Crystal record: Ca2La2CuAgP4 (Cm)

Ca2La2CuAgP4 was built from MgLaCuP2 (P3m1; itself a constructed crystal) by replacing 50% of the Cu by Ag in an ordered pattern, then replacing Mg by Ca.

Method
Our DFT code relaxed the cell in r2SCAN, with our DFT code's soft PAW datasets, plane waves to 500 eV, Gaussian smearing of 0.02 eV. That geometry also served for the hybrid HSE06 (VASP). A copy was also relaxed with PBEsol (our DFT code).

Computing times, on virtual CPUs of a shared AMD EPYC server
Method | k-points | One run
r2SCAN (our DFT code) | 6×6×6 | 3.2 min on 1 CPU
PBEsol (our DFT code) | 6×6×6 | 2 min on 1 CPU
SCAN+rVV10 (VASP) | 6×6×6 | not given
r2SCAN+rVV10 (our DFT code) | 6×6×6 | 3.4 min on 1 CPU
HSE12 (our DFT code) | 4×4×4 | 4.6 min on 2 CPUs
HSE06 (VASP) | 4×4×4 | not given
One run is the wall time to compute the 10-atom cell from scratch, at fixed geometry with those k-points, plus any analysis of its bands, orbitals and charges, which differs between methods. Semilocal runs correct the energies, forces and stresses of HSE12 (our DFT code) for a coarse k-mesh, and a single run's time leaves them out.

The formation energy's elemental references include orthorhombic P.

Structure
The crystal is monoclinic (Cm). Its primitive cell in extended XYZ format, in Å:
10
Lattice="0 3.6983 2.1352 0.0106 3.7073 -6.4213 -7.7437 -3.7078 2.1517" pbc="T T T"
Ca -3.118 1.254 2.099
Ca -3.087 1.219 -2.111
P -5.959 1.28 2.054
P -5.912 1.18 -2.043
P -1.76 2.479 -4.293
P -1.663 2.461 0.008
Ag -5.402 -1.246 2.158
Cu -5.649 2.458 0.013
La -7.644 3.699 -2.136
La -7.731 -0.006 0.01

Properties
Property | Method and value
Band gap (eV) | r2SCAN gives 0.43, HSE06 gives 0.78, PBEsol gives 0.17
Formation energy (eV/atom) | r2SCAN gives −1.192, PBEsol gives −1.034
Volume per atom (Å³) | r2SCAN gives 24.50, PBEsol gives 23.56
Bulk modulus (GPa) | PBEsol gives 62
Harmonic-mean hole mass (m_e) | r2SCAN gives 0.38

In r2SCAN the gap is nearly direct; the valence edge is mainly P p. The hybrid HSE12 in our DFT code disagrees on the band gap, giving 1.05 eV.

Stability
At 0 K, r2SCAN finds no imaginary vibration at the zone centre.